Relaxed structures: Cmcm ZrSi2(021) on Pnma YCuS2(100)

4 cells of ZrSi2(021) on 5 of YCuS2(100), with [100] along [011]; the film is strained by +2.0% and −1.4% in the plane and +0.0% along its normal. The learned potential PET-MAD placed the film on the substrate, for up to three pairs of terminations. DFT then relaxed up to 6 Å on each side of the interface, with the rest of the substrate held and the rest of the film rigid, and the same atoms of each slab alone.

The interface (30 Cu, 60 S, 64 Si, 30 Y and 32 Zr atoms), relaxed in r2SCAN+rVV10:
216
Lattice="3.9301 6.2292 0 -15.7203 6.2292 0 0 0 46.08" pbc="T T F"
S -8.839 4.713 6.942
S -4.909 4.713 6.942
S -0.979 4.713 6.942
S 2.951 4.713 6.942
S -8.839 10.943 6.942
Y -14.735 6.043 7.998
Y -10.805 6.043 7.998
Y -6.875 6.043 7.998
Y -2.945 6.043 7.998
Y 0.986 6.043 7.998
Cu -8.83 3.858 9.046
Cu -4.9 3.857 9.046
Cu -0.97 3.857 9.046
Cu -12.76 10.087 9.046
Cu -8.83 10.087 9.046
S -0.983 1.51 9.149
S -12.773 7.739 9.149
S -8.843 7.739 9.149
S -4.913 7.739 9.149
S -0.983 7.739 9.149
Cu -2.947 2.311 10.273
Cu 0.983 2.311 10.273
S -10.805 4.642 10.259
S -6.875 4.642 10.259
S -2.945 4.642 10.259
S 0.985 4.642 10.259
Cu -10.807 8.54 10.273
Cu -6.877 8.54 10.273
Cu -2.947 8.54 10.273
S -10.805 10.871 10.259
Y -12.772 6.208 11.482
Y -8.842 6.207 11.482
Y -4.912 6.208 11.482
Y -0.982 6.208 11.482
Y 2.949 6.207 11.482
S -2.948 1.491 12.415
S -14.738 7.721 12.415
S -10.808 7.721 12.415
S -6.878 7.721 12.415
S -2.948 7.721 12.415
S -8.843 4.606 13.646
S -4.913 4.606 13.646
S -0.983 4.606 13.646
S -12.773 10.835 13.646
S -8.843 10.835 13.646
Y -6.878 3.086 14.586
Y -2.948 3.086 14.586
Y 0.982 3.086 14.586
Y -10.808 9.316 14.586
Y -6.878 9.316 14.586
Cu -12.773 5.463 15.762
Cu -8.843 5.463 15.762
Cu -4.913 5.463 15.762
Cu -0.983 5.463 15.762
Cu 2.948 5.463 15.762
S -0.983 1.57 15.866
S -12.773 7.799 15.866
S -8.843 7.799 15.866
S -4.913 7.799 15.866
S -0.982 7.799 15.866
S -10.808 4.659 16.894
S -6.878 4.659 16.894
S -2.948 4.659 16.894
S 0.983 4.659 16.894
S -10.808 10.888 16.894
Cu -14.738 6.995 16.998
Cu -10.808 6.995 16.998
Cu -6.878 6.995 16.998
Cu -2.948 6.995 16.998
Cu 0.983 6.995 16.998
Y -4.913 3.143 18.173
Y -0.982 3.143 18.173
Y -12.773 9.372 18.173
Y -8.843 9.372 18.173
Y -4.913 9.372 18.173
S -2.948 1.623 19.114
S 0.982 1.623 19.114
S -10.808 7.852 19.114
S -6.878 7.852 19.114
S -2.948 7.852 19.114
S -8.843 4.738 20.344
S -4.913 4.738 20.344
S -0.982 4.738 20.344
S 2.948 4.738 20.344
S -8.843 10.967 20.344
Y -2.949 6.245 21.272
Y -14.736 6.264 21.283
Y -10.796 6.261 21.32
Y -6.878 6.274 21.277
Y 0.988 6.252 21.269
Cu -8.869 3.836 22.423
Cu -4.917 3.799 22.404
Cu -0.897 3.849 22.421
Cu -8.802 10.042 22.437
Cu -12.725 10.09 22.445
S -0.977 7.706 22.546
S -0.961 1.544 22.574
S -4.92 7.715 22.571
S -12.829 7.757 22.709
S -8.782 7.717 22.81
Cu -2.956 8.676 23.424
S -2.971 4.564 23.539
S -6.957 4.747 23.516
Cu -10.818 8.641 23.531
Cu -2.95 2.236 23.614
S -10.742 4.675 23.592
S 1.082 4.715 23.564
S -10.75 10.956 23.554
Cu -6.779 8.551 23.714
Cu 0.964 2.383 23.78
Y -4.934 5.955 24.846
Y -1.019 5.939 24.85
Y -12.66 6.025 24.941
Y 3.119 6.244 24.904
Y -8.882 6.093 25.208
S -2.809 7.781 25.497
S -10.883 7.883 25.701
S -3.076 1.404 25.756
S -0.154 2.514 25.998
S -6.224 8.347 26.019
Si -14.351 7.401 26.837
Si -6.804 4.558 26.919
Si -12.666 10.61 26.996
Si -4.508 7.434 27.079
Si -9.485 8.57 27.424
Si -11.483 5.335 27.476
Si -1.761 5.432 27.536
Si -3.713 2.452 27.609
Zr -1.422 0.889 28.063
Zr -9.272 3.88 28.068
Zr 0.552 3.947 28.106
Zr -7.303 7.092 28.146
Zr -12.134 8.153 28.234
Zr -4.379 5.088 28.346
Zr -2.361 8.218 28.323
Zr -10.226 11.223 28.277
Si -9.908 6.588 28.944
Si -2.036 3.529 28.986
Si -0.107 6.606 28.976
Si -7.894 9.715 29.04
Si 0.913 1.498 29.231
Si -7.02 4.67 29.291
Si 2.841 4.661 29.296
Si -5.084 7.773 29.379
Si -5.238 3.43 30.307
Si -13.037 6.508 30.253
Si -3.232 6.548 30.293
Si -11.107 9.627 30.281
Si -2.315 1.46 30.642
Si -10.194 4.585 30.647
Si -0.358 4.575 30.679
Si -8.243 7.695 30.672
Zr 1.905 3.043 31.306
Zr -5.966 6.156 31.337
Zr -3.996 9.282 31.319
Zr -11.836 12.38 31.305
Zr -2.963 4.127 31.587
Zr -10.828 7.231 31.592
Zr -0.987 7.242 31.588
Zr -8.851 10.347 31.599
Si -0.689 2.574 32.279
Si -8.549 5.688 32.279
Si 1.276 5.688 32.279
Si -6.584 8.803 32.279
Si -5.669 3.755 32.62
Si -13.529 6.87 32.62
Si -3.704 6.87 32.62
Si -11.564 9.985 32.62
Si -3.858 2.503 33.58
Si -11.718 5.618 33.58
Si -1.893 5.618 33.58
Si -9.753 8.733 33.58
Si -0.981 0.575 33.923
Si -8.841 3.69 33.923
Si 0.984 3.69 33.923
Si -6.876 6.804 33.923
Zr -4.617 5.26 34.592
Zr -12.477 8.375 34.592
Zr -2.652 8.375 34.592
Zr -10.512 11.489 34.592
Zr -1.602 3.21 34.856
Zr -9.462 6.325 34.856
Zr 0.363 6.325 34.856
Zr -7.497 9.439 34.856
Si 0.648 1.676 35.517
Si -7.212 4.79 35.517
Si 2.614 4.79 35.517
Si -5.247 7.905 35.517
Si -4.354 2.866 35.936
Si -12.214 5.981 35.936
Si -2.389 5.981 35.936
Si -10.249 9.095 35.936
Si -2.538 1.609 36.867
Si -10.398 4.724 36.867
Si -0.573 4.724 36.867
Si -8.433 7.839 36.867
Si -5.483 5.867 37.254
Si -13.343 8.981 37.254
Si -3.518 8.981 37.254
Si -11.378 12.096 37.254
Zr -3.206 4.302 37.953
Zr -11.066 7.417 37.953
Zr -1.241 7.417 37.953
Zr -9.101 10.532 37.953
Zr -0.242 2.288 38.115
Zr -8.102 5.402 38.115
Zr 1.723 5.402 38.115
Zr -6.137 8.517 38.115
Si -5.892 3.935 38.719
Si -13.752 7.05 38.719
Si -3.927 7.05 38.719
Si -11.787 10.165 38.719
Si -2.705 1.721 39.189
Si -10.565 4.835 39.189
Si -0.74 4.835 39.189
Si -8.6 7.95 39.189

The strained slab of Cmcm ZrSi2(021) alone (64 Si and 32 Zr atoms), relaxed in r2SCAN+rVV10:
96
Lattice="3.9301 6.2292 0 -15.7203 6.2292 0 0 0 25.6" pbc="T T F"
Si -6.769 4.513 6.711
Si -14.629 7.627 6.711
Si -4.804 7.627 6.711
Si -12.664 10.742 6.711
Si -3.588 2.306 7.109
Si -11.448 5.421 7.109
Si -1.623 5.421 7.109
Si -9.483 8.535 7.109
Zr -1.374 0.82 7.785
Zr -9.234 3.934 7.785
Zr 0.591 3.934 7.785
Zr -7.269 7.049 7.785
Zr -4.318 5.075 7.968
Zr -12.178 8.19 7.968
Zr -2.353 8.19 7.968
Zr -10.213 11.305 7.968
Si -2.038 3.488 8.623
Si -9.898 6.603 8.623
Si -0.073 6.603 8.623
Si -7.933 9.717 8.623
Si -6.911 4.599 9.026
Si -14.771 7.714 9.026
Si -4.946 7.714 9.026
Si -12.806 10.828 9.026
Si -5.111 3.374 9.957
Si -12.971 6.489 9.957
Si -3.146 6.489 9.957
Si -11.006 9.604 9.957
Si -2.287 1.463 10.36
Si -10.147 4.578 10.36
Si -0.322 4.578 10.36
Si -8.182 7.692 10.36
Zr -5.912 6.15 11.026
Zr -13.772 9.265 11.026
Zr -3.947 9.265 11.026
Zr -11.807 12.38 11.026
Zr -2.903 4.108 11.31
Zr -10.763 7.222 11.31
Zr -0.938 7.222 11.31
Zr -8.798 10.337 11.31
Si -0.643 2.563 11.98
Si -8.503 5.678 11.98
Si 1.323 5.678 11.98
Si -6.538 8.792 11.98
Si -5.622 3.744 12.322
Si -13.482 6.859 12.322
Si -3.657 6.859 12.322
Si -11.517 9.974 12.322
Si -3.812 2.493 13.282
Si -11.672 5.607 13.282
Si -1.846 5.607 13.282
Si -9.707 8.722 13.282
Si -0.935 0.564 13.624
Si -8.795 3.679 13.624
Si 1.03 3.679 13.624
Si -6.83 6.793 13.624
Zr -4.57 5.249 14.294
Zr -12.43 8.364 14.294
Zr -2.605 8.364 14.294
Zr -10.465 11.479 14.294
Zr -1.555 3.199 14.557
Zr -9.415 6.314 14.557
Zr 0.41 6.314 14.557
Zr -7.45 9.428 14.557
Si 0.695 1.665 15.219
Si -7.165 4.779 15.219
Si 2.66 4.78 15.219
Si -5.2 7.894 15.219
Si -4.307 2.855 15.638
Si -12.168 5.97 15.638
Si -2.342 5.97 15.638
Si -10.203 9.084 15.638
Si -2.491 1.599 16.569
Si -10.351 4.713 16.569
Si -0.526 4.713 16.569
Si -8.386 7.828 16.569
Si -5.436 5.856 16.955
Si -13.297 8.97 16.955
Si -3.471 8.97 16.955
Si -11.332 12.085 16.955
Zr -3.16 4.292 17.654
Zr -11.02 7.406 17.654
Zr -1.195 7.406 17.654
Zr -9.055 10.521 17.654
Zr -0.195 2.277 17.817
Zr -8.055 5.391 17.817
Zr 1.77 5.391 17.817
Zr -6.09 8.506 17.817
Si -5.845 3.925 18.421
Si -13.705 7.039 18.421
Si -3.88 7.039 18.421
Si -11.74 10.154 18.421
Si -2.658 1.71 18.891
Si -10.519 4.824 18.891
Si -0.693 4.824 18.891
Si -8.554 7.939 18.891
